Relaxed structures: Fm-3m K2PdCl6(110) on Pm-3m RbGeI3(110)

2 cells of K2PdCl6(110) on 3 of RbGeI3(110), with [001] along [1-11]; the film is strained by +4.9% and +4.9% in the plane and −2.6% along its normal. The learned potential PET-MAD placed the film on the substrate, for up to three pairs of terminations. DFT then relaxed up to 6 Å on each side of the interface, with the rest of the substrate held and the rest of the film rigid, and the same atoms of each slab alone.

The interface (84 Cl, 18 Ge, 54 I, 28 K, 14 Pd and 18 Rb atoms), relaxed in r2SCAN+rVV10:
216
Lattice="5.8259 8.2391 0 -11.6519 8.2391 0 0 0 61.44" pbc="T T F"
I -2.89 2.89 6.551
I -8.716 11.13 6.551
I -2.89 11.13 6.551
I -0.029 0.082 8.004
I -5.855 8.321 8.004
I -0.029 8.321 8.004
Ge -8.691 8.814 7.963
Ge -2.865 8.814 7.963
Ge 2.961 8.814 7.963
Rb 0.007 4.063 8.636
Rb -5.819 12.302 8.636
Rb 0.007 12.302 8.636
I -2.917 5.958 10.112
I 2.908 5.958 10.112
I -2.918 14.197 10.112
I -8.732 9.952 10.493
I -2.906 9.952 10.493
I 2.92 9.952 10.493
Rb 0 0 12.339
I -5.826 4.12 12.339
Ge -2.913 4.12 12.339
I 0 4.12 12.339
Ge 2.913 4.12 12.339
Rb -5.826 8.239 12.339
Rb 0 8.239 12.339
I -5.826 12.359 12.339
Ge -2.913 12.359 12.339
I -2.913 2.06 14.399
I -8.739 6.179 14.399
I -2.913 6.179 14.399
I 2.913 6.179 14.399
I -8.739 10.299 14.399
I -2.913 10.299 14.399
I 0 0 16.459
Rb -5.826 4.12 16.459
Rb 0 4.12 16.459
Ge -8.739 8.239 16.459
I -5.826 8.239 16.459
Ge -2.913 8.239 16.459
I 0 8.239 16.459
Ge 2.913 8.239 16.459
Rb -5.826 12.359 16.459
I -2.913 2.06 18.519
I -8.739 6.179 18.519
I -2.913 6.179 18.519
I 2.913 6.179 18.519
I -8.739 10.299 18.519
I -2.913 10.299 18.519
Rb 0 0 20.578
I -5.826 4.12 20.578
Ge -2.913 4.12 20.578
I 0 4.12 20.578
Ge 2.913 4.12 20.578
Rb -5.826 8.239 20.578
Rb 0 8.239 20.578
I -5.826 12.359 20.578
Ge -2.913 12.359 20.578
I -2.913 2.06 22.638
I -8.739 6.179 22.638
I -2.913 6.179 22.638
I 2.913 6.179 22.638
I -8.739 10.299 22.638
I -2.913 10.299 22.638
I 0 0 24.698
Rb -5.826 4.12 24.698
Rb 0 4.12 24.698
Ge -8.739 8.239 24.698
I -5.826 8.239 24.698
Ge -2.913 8.239 24.698
I 0 8.239 24.698
Ge 2.913 8.239 24.698
Rb -5.826 12.359 24.698
I -3.002 5.939 26.394
I -2.703 10.347 26.536
I -3.158 14.203 26.749
I -2.822 2.047 26.752
I -8.927 10.247 26.759
I 3.576 6.21 27.037
Rb 0.104 8.824 28.391
I 0.084 5.029 28.454
I -5.847 11.57 28.867
Ge -3.334 12.5 28.984
I -5.737 4.482 29.121
Rb -6.866 8.044 29.051
Ge -3.159 5.407 29.322
Rb 0.002 1.031 29.375
Ge 2.653 5.058 29.371
I -3.248 8.035 29.707
I -3.969 14.493 30.694
I 2.505 7.384 30.855
Cl -8.741 9.797 31.35
Cl 0.372 3.604 31.639
Cl -3.011 5.064 31.8
Cl -5.921 7.128 32.104
Cl -0.029 0.546 32.752
Pd 1.539 2.245 33.139
Pd -4.337 6.111 33.539
Cl -3.004 8.027 33.536
Cl -5.634 4.164 33.613
K 0.019 6.116 33.624
K -5.946 10.017 33.65
Cl -8.601 12.207 33.554
K -2.783 2.214 33.696
K -8.309 6.023 33.811
Cl -8.935 9.104 34.643
Cl 0.209 3.001 34.906
Cl -2.828 5.144 35.035
Cl 2.909 7.306 35.065
Cl 0.174 9.164 35.054
Cl -2.966 11.342 35.081
Cl -5.614 13.339 35.059
Cl -5.595 7.043 35.306
Cl 0.194 6.286 36.743
Pd 1.525 8.215 36.724
Cl -5.697 10.437 36.74
Pd -4.315 12.332 36.728
K -2.814 8.223 36.801
Cl 2.863 10.141 36.792
K -8.667 12.359 36.807
Cl -2.95 14.236 36.828
K -5.765 16.394 36.771
K 0.076 12.247 36.857
Cl 0.134 2.984 38.441
Cl -2.958 5.179 38.433
Cl -5.692 7.104 38.441
Cl 2.879 7.237 38.353
Cl 0.132 9.164 38.355
Cl -8.784 9.298 38.433
Cl -2.947 11.357 38.353
Cl -5.694 13.283 38.355
K -2.858 2.033 40.052
Cl -5.667 4.234 40.056
Pd -4.322 6.14 40.055
K 0.038 6.122 40.054
K -8.684 6.152 40.052
Cl -2.979 8.049 40.053
Cl -11.492 8.354 40.056
K -5.788 10.241 40.054
Pd -10.148 10.259 40.055
Cl -8.805 12.169 40.053
Cl 0.132 2.984 41.668
Cl -2.947 5.178 41.667
Cl -5.694 7.104 41.668
Cl 2.868 7.238 41.746
Cl -8.773 9.297 41.667
Cl -2.958 11.358 41.746
Cl 0.134 9.164 41.755
Cl -5.692 13.283 41.755
Cl 0.159 6.294 43.37
K -2.858 8.212 43.366
Pd 1.504 8.2 43.368
Cl 2.847 10.109 43.367
Cl -5.667 10.413 43.37
K -8.684 12.332 43.366
Pd -4.322 12.319 43.368
K 0.038 12.301 43.368
Cl -2.979 14.229 43.367
K -5.788 16.421 43.368
Cl 2.879 7.237 44.98
Cl 0.132 9.164 44.982
Cl -2.947 11.357 44.98
Cl -5.694 13.283 44.982
Cl 0.134 2.984 45.068
Cl -2.958 5.179 45.06
Cl -5.692 7.104 45.068
Cl -8.784 9.298 45.06
K -2.858 2.033 46.679
Cl -5.667 4.234 46.684
Pd -4.322 6.14 46.682
K 0.038 6.122 46.681
K -8.684 6.152 46.679
Cl -2.979 8.049 46.68
Cl -11.492 8.354 46.684
K -5.788 10.241 46.681
Pd -10.148 10.259 46.682
Cl -8.805 12.169 46.68
Cl 0.132 2.984 48.295
Cl -2.947 5.178 48.294
Cl -5.694 7.104 48.295
Cl -8.773 9.297 48.294
Cl 2.868 7.238 48.373
Cl 0.134 9.164 48.382
Cl -2.958 11.358 48.373
Cl -5.692 13.283 48.382
Cl 0.168 6.3 49.977
K -2.867 8.201 49.974
Pd 1.506 8.203 50.008
Cl 2.84 10.111 49.972
Cl -5.658 10.42 49.977
K -8.693 12.321 49.974
Pd -4.319 12.323 50.008
K 0.05 12.312 49.974
Cl -2.986 14.231 49.972
K -5.776 16.432 49.974
Cl 0.149 2.974 51.639
Cl -2.969 5.197 51.643
Cl -5.677 7.094 51.639
Cl -8.795 9.316 51.643
Cl 2.853 7.258 51.661
Cl 0.164 9.142 51.668
Cl -2.973 11.377 51.661
Cl -5.662 13.262 51.668
K -2.689 2.281 53.128
K -0.128 5.884 53.131
K -8.515 6.401 53.128
K -5.954 10.004 53.131
Cl -5.665 4.243 53.262
Pd -4.327 6.147 53.292
Cl -2.997 8.055 53.266
Cl -11.491 8.363 53.262
Pd -10.153 10.266 53.292
Cl -8.823 12.175 53.266
Cl 0.113 2.998 54.871
Cl -2.948 5.177 54.877
Cl -5.713 7.118 54.871
Cl -8.774 9.297 54.877

The strained slab of Fm-3m K2PdCl6(110) alone (84 Cl, 28 K and 14 Pd atoms), relaxed in r2SCAN+rVV10:
126
Lattice="5.8259 8.2391 0 -11.6519 8.2391 0 0 0 38.4" pbc="T T F"
Cl 0.08 2.953 7.709
Cl -2.981 5.117 7.706
Cl -5.683 7.16 7.709
Cl -8.743 9.329 7.707
Cl 2.776 3.974 9.325
Cl -5.742 4.28 9.328
Pd -4.331 6.138 9.294
Cl -2.921 7.998 9.326
Cl -11.435 8.31 9.331
Pd -10.155 10.262 9.294
K -2.683 2.27 9.435
K -0.198 5.807 9.411
K -8.459 6.476 9.412
K -5.96 10.002 9.436
Cl 0.114 2.938 10.95
Cl -3.003 5.139 10.945
Cl -5.655 7.137 10.949
Cl 2.871 7.278 10.903
Cl 0.175 9.166 10.906
Cl -8.767 9.347 10.946
Cl -2.997 11.339 10.903
Cl -5.692 13.227 10.906
Cl 0.172 6.292 12.564
K -2.851 8.207 12.575
Pd 1.511 8.203 12.556
Cl 2.847 10.111 12.607
Cl -5.666 10.393 12.609
K -8.694 12.344 12.574
Pd -4.33 12.301 12.556
K 0.022 12.292 12.575
Cl -2.992 14.213 12.563
K -5.783 16.404 12.578
Cl 2.879 7.229 14.187
Cl 0.132 9.155 14.188
Cl -2.947 11.348 14.187
Cl -5.694 13.275 14.188
Cl 0.134 2.976 14.275
Cl -2.958 5.17 14.267
Cl -5.692 7.095 14.275
Cl -8.783 9.29 14.267
K -2.858 2.024 15.886
Cl -5.667 4.225 15.89
K -8.684 6.144 15.886
Pd -4.322 6.131 15.888
K 0.038 6.113 15.888
Cl -2.979 8.041 15.887
Cl -11.492 8.345 15.89
K -5.788 10.233 15.888
Pd -10.148 10.251 15.888
Cl -8.805 12.16 15.887
Cl 0.132 2.976 17.502
Cl -2.947 5.169 17.5
Cl -5.694 7.095 17.502
Cl -8.773 9.289 17.5
Cl 2.868 7.23 17.58
Cl 0.134 9.155 17.589
Cl -2.958 11.349 17.58
Cl -5.692 13.275 17.589
Cl 0.159 6.285 19.204
K -2.858 8.203 19.2
Pd 1.504 8.191 19.202
Cl 2.847 10.101 19.2
Cl -5.667 10.405 19.204
K -8.684 12.323 19.2
Pd -4.322 12.311 19.202
K 0.038 12.293 19.201
Cl -2.979 14.22 19.2
K -5.788 16.412 19.201
Cl 2.879 7.229 20.814
Cl 0.132 9.155 20.816
Cl -2.947 11.348 20.814
Cl -5.694 13.275 20.816
Cl 0.134 2.976 20.902
Cl -2.958 5.17 20.894
Cl -5.692 7.095 20.902
Cl -8.783 9.29 20.894
K -2.858 2.024 22.513
Cl -5.667 4.225 22.517
K -8.684 6.144 22.513
Pd -4.322 6.131 22.515
K 0.038 6.113 22.515
Cl -2.979 8.041 22.514
Cl -11.492 8.345 22.517
K -5.788 10.233 22.515
Pd -10.148 10.251 22.515
Cl -8.805 12.16 22.514
Cl 0.132 2.976 24.129
Cl -2.947 5.169 24.128
Cl -5.694 7.095 24.129
Cl -8.773 9.289 24.128
Cl 2.868 7.23 24.207
Cl 0.134 9.155 24.216
Cl -2.958 11.349 24.207
Cl -5.692 13.275 24.216
Cl 0.168 6.292 25.811
K -2.867 8.193 25.808
Pd 1.506 8.194 25.841
Cl 2.84 10.103 25.805
Cl -5.658 10.411 25.811
K -8.693 12.312 25.808
Pd -4.319 12.314 25.841
K 0.05 12.304 25.808
Cl -2.986 14.222 25.805
K -5.776 16.423 25.808
Cl 0.149 2.966 27.472
Cl -2.969 5.188 27.477
Cl -5.677 7.085 27.472
Cl 2.853 7.249 27.495
Cl 0.164 9.134 27.502
Cl -8.795 9.308 27.477
Cl -2.973 11.369 27.495
Cl -5.662 13.253 27.502
K -2.689 2.273 28.962
K -0.128 5.876 28.965
K -8.515 6.392 28.962
K -5.954 9.995 28.965
Cl -5.665 4.235 29.096
Pd -4.327 6.138 29.125
Cl -2.997 8.047 29.099
Cl -11.49 8.354 29.096
Pd -10.153 10.258 29.125
Cl -8.822 12.166 29.099
Cl 0.113 2.99 30.705
Cl -2.948 5.169 30.711
Cl -5.713 7.109 30.705
Cl -8.774 9.288 30.711
